Relaxed crystal structures

Ga2SnBr8 (C2/m), relaxed in rev-vdW-DF2:
{"group": "C2/m", "cell": {"a": 14.013, "b": 8.101, "c": 6.653, "beta": 96.25}, "sites": [["Ga", "4i", 0.1853, 0, 0.6326], ["Sn", "2a", 0, 0, 0], ["Br", "4i", 0.1849, 0, 0.274], ["Br", "4i", 0.3439, 0, 0.7734], ["Br", "8j", 0.0961, 0.2327, 0.733]]}

Rb2SnBr6 (Fm-3m), relaxed in rev-vdW-DF2:
{"group": "Fm-3m", "cell": {"a": 10.643}, "sites": [["Rb", "8c", 0.25, 0.25, 0.25], ["Sn", "4a", 0, 0, 0], ["Br", "24e", 0.2479, 0, 0]]}

K2SnBr6 (Fm-3m), relaxed in rev-vdW-DF2:
{"group": "Fm-3m", "cell": {"a": 10.542}, "sites": [["K", "8c", 0.25, 0.25, 0.25], ["Sn", "4a", 0, 0, 0], ["Br", "24e", 0.2496, 0, 0]]}

PtSnBr6 (R-3), relaxed in rev-vdW-DF2:
{"group": "R-3", "cell": {"a": 10.793, "c": 7.371}, "sites": [["Pt", "3a", 0, 0, 0], ["Sn", "3b", 0, 0, 0.5], ["Br", "18f", 0.0417, 0.2061, 0.1979]]}

PtSnBr6 (R3), relaxed in rev-vdW-DF2:
{"group": "R3", "cell": {"a": 6.993, "c": 17.572}, "sites": [["Pt", "3a", 0, 0, 0], ["Sn", "3a", 0, 0, 0.2055], ["Br", "9b", 0.0186, 0.6096, 0.7508], ["Br", "9b", 0.0917, 0.3411, 0.5858]]}

PdSnBr6 (R3), relaxed in rev-vdW-DF2:
{"group": "R3", "cell": {"a": 6.962, "c": 17.403}, "sites": [["Pd", "3a", 0, 0, 0], ["Sn", "3a", 0, 0, 0.206], ["Br", "9b", 0.0175, 0.6123, 0.7519], ["Br", "9b", 0.0912, 0.3389, 0.5851]]}

PtSnBr4Cl2 (P1), relaxed in rev-vdW-DF2:
{"group": "P1", "cell": {"a": 6.742, "b": 7.089, "c": 7.093, "alpha": 55.02, "beta": 60.08, "gamma": 62.93}, "sites": [["Pt", "1a", 0, 0, 0], ["Sn", "1a", 0.2131, 0.1822, 0.2321], ["Cl", "1a", 0.3203, 0.1782, 0.7986], ["Cl", "1a", 0.8624, 0.2516, 0.6641], ["Br", "1a", 0.7612, 0.3073, 0.1523], ["Br", "1a", 0.1211, 0.7483, 0.3714], ["Br", "1a", 0.6757, 0.8031, 0.2114], ["Br", "1a", 0.2619, 0.7095, 0.8294]]}

PtSnBr4Cl2 (P1), relaxed in rev-vdW-DF2:
{"group": "P1", "cell": {"a": 6.809, "b": 6.996, "c": 7.209, "alpha": 55.24, "beta": 60.29, "gamma": 60.81}, "sites": [["Pt", "1a", 0, 0, 0], ["Sn", "1a", 0.2204, 0.1646, 0.2336], ["Br", "1a", 0.3466, 0.1594, 0.7822], ["Br", "1a", 0.8385, 0.2791, 0.6622], ["Br", "1a", 0.7712, 0.3231, 0.146], ["Cl", "1a", 0.1438, 0.7551, 0.3335], ["Cl", "1a", 0.687, 0.8223, 0.219], ["Br", "1a", 0.2389, 0.6937, 0.836]]}

Au2SnBr8 (C2/m), relaxed in rev-vdW-DF2:
{"group": "C2/m", "cell": {"a": 8.004, "b": 10.794, "c": 8.099, "beta": 92.76}, "sites": [["Au", "2a", 0, 0, 0], ["Au", "2d", 0, 0.5, 0.5], ["Sn", "2b", 0, 0.5, 0], ["Br", "4g", 0, 0.2643, 0], ["Br", "4h", 0, 0.2715, 0.5], ["Br", "4i", 0.2115, 0, 0.7877], ["Br", "4i", 0.2827, 0, 0.2675]]}

SrAu2Br8 (C2/m), relaxed in rev-vdW-DF2:
{"group": "C2/m", "cell": {"a": 8.245, "b": 10.937, "c": 8.079, "beta": 89.71}, "sites": [["Au", "2a", 0, 0, 0], ["Au", "2d", 0, 0.5, 0.5], ["Sr", "2b", 0, 0.5, 0], ["Br", "4g", 0, 0.2245, 0], ["Br", "4h", 0, 0.2746, 0.5], ["Br", "4i", 0.204, 0, 0.7703], ["Br", "4i", 0.2716, 0, 0.3003]]}

PtSnBr6 (R3), relaxed in r2SCAN+rVV10:
{"group": "R3", "cell": {"a": 6.999, "c": 17.392}, "sites": [["Pt", "3a", 0, 0, 0], ["Sn", "3a", 0, 0, 0.2061], ["Br", "9b", 0.021, 0.6075, 0.7514], ["Br", "9b", 0.0944, 0.3439, 0.5855]]}

PtSnBr6 (R3), relaxed in rev-vdW-DF2:
{"group": "R3", "cell": {"a": 7.006, "c": 17.324}, "sites": [["Pt", "3a", 0, 0, 0], ["Sn", "3a", 0, 0, 0.3083], ["Br", "9b", 0.2617, 0.3164, 0.0846], ["Br", "9b", 0.7518, 0.6819, 0.9165]]}

PtSnBr6 (R-3), relaxed in rev-vdW-DF2:
{"group": "R-3", "cell": {"a": 6.587, "c": 18.66}, "sites": [["Pt", "3a", 0, 0, 0], ["Sn", "3b", 0, 0, 0.5], ["Br", "18f", 0.3306, 0.2897, 0.0768]]}

PtSnBr6 (P1), relaxed in rev-vdW-DF2:
{"group": "P1", "cell": {"a": 6.894, "b": 7.066, "c": 6.428, "alpha": 80.11, "beta": 113.47, "gamma": 120.02}, "sites": [["Pt", "1a", 0, 0, 0], ["Sn", "1a", 0.2907, 0.6638, 0.9108], ["Br", "1a", 0.3379, 0.3349, 0.2455], ["Br", "1a", 0.7551, 0.9357, 0.2322], ["Br", "1a", 0.1725, 0.7656, 0.2587], ["Br", "1a", 0.6705, 0.6632, 0.7643], ["Br", "1a", 0.257, 0.082, 0.7788], ["Br", "1a", 0.8159, 0.2161, 0.7328]]}
